Relaxed crystal structures

CaMo4Au2 (P4mm), relaxed in r2SCAN:
{"group": "P4mm", "cell": {"a": 3.213, "c": 24.01}, "sites": [["Ca", "1a", 0, 0, 0], ["Ca", "1a", 0, 0, 0.1733], ["Mo", "1a", 0, 0, 0.3315], ["Mo", "1a", 0, 0, 0.4569], ["Mo", "1a", 0, 0, 0.5865], ["Mo", "1a", 0, 0, 0.7158], ["Mo", "1b", 0.5, 0.5, 0.3898], ["Mo", "1b", 0.5, 0.5, 0.5192], ["Mo", "1b", 0.5, 0.5, 0.6486], ["Mo", "1b", 0.5, 0.5, 0.7738], ["Au", "1a", 0, 0, 0.8451], ["Au", "1b", 0.5, 0.5, 0.087], ["Au", "1b", 0.5, 0.5, 0.2586], ["Au", "1b", 0.5, 0.5, 0.9198]]}

CaMo4Au2 (R-3m), relaxed in r2SCAN:
{"group": "R-3m", "cell": {"a": 4.473, "c": 45.851}, "sites": [["Ca", "6c", 0, 0, 0.0416], ["Au", "6c", 0, 0, 0.6566], ["Au", "6c", 0, 0, 0.4098], ["Mo", "6c", 0, 0, 0.7675], ["Mo", "6c", 0, 0, 0.1168], ["Mo", "6c", 0, 0, 0.4713], ["Mo", "6c", 0, 0, 0.822]]}

CaMo4Au2 (Pmma), relaxed in r2SCAN:
{"group": "Pmma", "cell": {"a": 4.401, "b": 3.192, "c": 18.203}, "sites": [["Ca", "2e", 0.25, 0, 0.88], ["Au", "2f", 0.25, 0.5, 0.0446], ["Au", "2f", 0.25, 0.5, 0.1976], ["Mo", "2e", 0.25, 0, 0.3196], ["Mo", "2f", 0.25, 0.5, 0.6823], ["Mo", "2f", 0.25, 0.5, 0.4391], ["Mo", "2e", 0.25, 0, 0.5618]]}

CaMo4Au2 (Cmmm), relaxed in r2SCAN:
{"group": "Cmmm", "cell": {"a": 4.476, "b": 193.905, "c": 3.201}, "sites": [["Ca", "2a", 0, 0, 0], ["Ca", "4i", 0, 0.5224, 0], ["Ca", "4i", 0, 0.0449, 0], ["Ca", "4i", 0, 0.5674, 0], ["Ca", "4i", 0, 0.0898, 0], ["Ca", "4i", 0, 0.6122, 0], ["Au", "4j", 0, 0.5072, 0.5], ["Au", "4j", 0, 0.0153, 0.5], ["Au", "4j", 0, 0.0296, 0.5], ["Au", "4j", 0, 0.5378, 0.5], ["Au", "4j", 0, 0.552, 0.5], ["Au", "4j", 0, 0.0602, 0.5], ["Au", "4j", 0, 0.0745, 0.5], ["Au", "4j", 0, 0.5826, 0.5], ["Au", "4j", 0, 0.597, 0.5], ["Au", "4j", 0, 0.1051, 0.5], ["Au", "4j", 0, 0.1193, 0.5], ["Mo", "4i", 0, 0.1307, 0], ["Mo", "4j", 0, 0.6306, 0.5], ["Mo", "4i", 0, 0.6416, 0], ["Mo", "4j", 0, 0.1418, 0.5], ["Mo", "4i", 0, 0.1531, 0], ["Mo", "4j", 0, 0.6531, 0.5], ["Mo", "4i", 0, 0.6645, 0], ["Mo", "4j", 0, 0.1646, 0.5], ["Mo", "4i", 0, 0.1759, 0], ["Mo", "4j", 0, 0.6759, 0.5], ["Mo", "4i", 0, 0.6873, 0], ["Mo", "4j", 0, 0.1873, 0.5], ["Mo", "4i", 0, 0.1987, 0], ["Mo", "4j", 0, 0.6987, 0.5], ["Mo", "4i", 0, 0.7101, 0], ["Mo", "4j", 0, 0.2101, 0.5], ["Mo", "4i", 0, 0.2215, 0], ["Mo", "4j", 0, 0.7215, 0.5], ["Mo", "4i", 0, 0.7329, 0], ["Mo", "4j", 0, 0.2329, 0.5], ["Mo", "4i", 0, 0.2443, 0], ["Mo", "4j", 0, 0.7443, 0.5]]}

CaMo4Au2 (R-3m), relaxed in r2SCAN:
{"group": "R-3m", "cell": {"a": 4.511, "c": 244.642}, "sites": [["Ca", "3a", 0, 0, 0], ["Ca", "6c", 0, 0, 0.0154], ["Ca", "6c", 0, 0, 0.0309], ["Ca", "6c", 0, 0, 0.0464], ["Ca", "6c", 0, 0, 0.0619], ["Ca", "6c", 0, 0, 0.0774], ["Au", "6c", 0, 0, 0.3423], ["Au", "6c", 0, 0, 0.3551], ["Au", "6c", 0, 0, 0.3734], ["Au", "6c", 0, 0, 0.386], ["Au", "6c", 0, 0, 0.4048], ["Au", "6c", 0, 0, 0.4171], ["Au", "6c", 0, 0, 0.6735], ["Au", "6c", 0, 0, 0.6911], ["Au", "6c", 0, 0, 0.7039], ["Au", "6c", 0, 0, 0.7221], ["Au", "6c", 0, 0, 0.7348], ["Mo", "6c", 0, 0, 0.7551], ["Mo", "6c", 0, 0, 0.0912], ["Mo", "6c", 0, 0, 0.4285], ["Mo", "6c", 0, 0, 0.7652], ["Mo", "6c", 0, 0, 0.1023], ["Mo", "6c", 0, 0, 0.4394], ["Mo", "6c", 0, 0, 0.7764], ["Mo", "6c", 0, 0, 0.1134], ["Mo", "6c", 0, 0, 0.4504], ["Mo", "6c", 0, 0, 0.7874], ["Mo", "6c", 0, 0, 0.1244], ["Mo", "6c", 0, 0, 0.4614], ["Mo", "6c", 0, 0, 0.7985], ["Mo", "6c", 0, 0, 0.1354], ["Mo", "6c", 0, 0, 0.4725], ["Mo", "6c", 0, 0, 0.8094], ["Mo", "6c", 0, 0, 0.1465], ["Mo", "6c", 0, 0, 0.4835], ["Mo", "6c", 0, 0, 0.8205], ["Mo", "6c", 0, 0, 0.1575], ["Mo", "6c", 0, 0, 0.4945], ["Mo", "6c", 0, 0, 0.8315]]}

CaMo4Au2 (I4/mmm), relaxed in r2SCAN:
{"group": "I4/mmm", "cell": {"a": 6.861, "c": 5.551}, "sites": [["Ca", "2a", 0, 0, 0], ["Au", "4d", 0, 0.5, 0.25], ["Mo", "8h", 0.317, 0.317, 0]]}

CaMo4Au2 (P4mm), relaxed in r2SCAN:
{"group": "P4mm", "cell": {"a": 4.429, "c": 13.568}, "sites": [["Mo", "2c", 0.5, 0, 0], ["Mo", "1a", 0, 0, 0.1066], ["Mo", "1b", 0.5, 0.5, 0.1025], ["Mo", "2c", 0.5, 0, 0.2264], ["Mo", "1a", 0, 0, 0.3313], ["Mo", "1b", 0.5, 0.5, 0.3339], ["Au", "2c", 0.5, 0, 0.468], ["Au", "1b", 0.5, 0.5, 0.5993], ["Ca", "1a", 0, 0, 0.6416], ["Ca", "1b", 0.5, 0.5, 0.8177], ["Au", "1a", 0, 0, 0.8679]]}

CaMo4Au2 (R3m), relaxed in r2SCAN:
{"group": "R3m", "cell": {"a": 4.497, "c": 44.878}, "sites": [["Mo", "3a", 0, 0, 0], ["Mo", "3a", 0, 0, 0.3497], ["Mo", "3a", 0, 0, 0.7021], ["Mo", "3a", 0, 0, 0.0556], ["Mo", "3a", 0, 0, 0.4108], ["Mo", "3a", 0, 0, 0.7617], ["Mo", "3a", 0, 0, 0.1166], ["Mo", "3a", 0, 0, 0.4668], ["Au", "3a", 0, 0, 0.8254], ["Au", "3a", 0, 0, 0.1784], ["Ca", "3a", 0, 0, 0.5431], ["Au", "3a", 0, 0, 0.2436], ["Au", "3a", 0, 0, 0.9327], ["Ca", "3a", 0, 0, 0.6279]]}

CaMo4Au2 (R-3m), relaxed in r2SCAN:
{"group": "R-3m", "cell": {"a": 4.503, "c": 111.888}, "sites": [["Ca", "3a", 0, 0, 0], ["Ca", "6c", 0, 0, 0.0337], ["Ca", "6c", 0, 0, 0.0675], ["Au", "6c", 0, 0, 0.686], ["Au", "6c", 0, 0, 0.3483], ["Au", "6c", 0, 0, 0.3878], ["Au", "6c", 0, 0, 0.714], ["Au", "6c", 0, 0, 0.415], ["Mo", "6c", 0, 0, 0.7585], ["Mo", "6c", 0, 0, 0.0979], ["Mo", "6c", 0, 0, 0.44], ["Mo", "6c", 0, 0, 0.7806], ["Mo", "6c", 0, 0, 0.1224], ["Mo", "6c", 0, 0, 0.4638], ["Mo", "6c", 0, 0, 0.8052], ["Mo", "6c", 0, 0, 0.1466], ["Mo", "6c", 0, 0, 0.4881], ["Mo", "6c", 0, 0, 0.8293]]}

CaMo4Au2 (Imma), relaxed in r2SCAN:
{"group": "Imma", "cell": {"a": 3.199, "b": 4.46, "c": 106.484}, "sites": [["Ca", "4e", 0, 0.25, 0.0206], ["Ca", "4e", 0, 0.25, 0.1025], ["Ca", "4e", 0, 0.25, 0.9383], ["Mo", "4e", 0, 0.25, 0.1562], ["Mo", "4e", 0, 0.25, 0.198], ["Mo", "4e", 0, 0.25, 0.2396], ["Mo", "4e", 0, 0.25, 0.2812], ["Mo", "4e", 0, 0.25, 0.3228], ["Mo", "4e", 0, 0.25, 0.364], ["Mo", "4e", 0, 0.25, 0.6565], ["Mo", "4e", 0, 0.25, 0.6981], ["Mo", "4e", 0, 0.25, 0.7397], ["Mo", "4e", 0, 0.25, 0.7812], ["Mo", "4e", 0, 0.25, 0.8228], ["Mo", "4e", 0, 0.25, 0.8638], ["Au", "4e", 0, 0.25, 0.4253], ["Au", "4e", 0, 0.25, 0.4515], ["Au", "4e", 0, 0.25, 0.5075], ["Au", "4e", 0, 0.25, 0.5336], ["Au", "4e", 0, 0.25, 0.5896], ["Au", "4e", 0, 0.25, 0.6155]]}
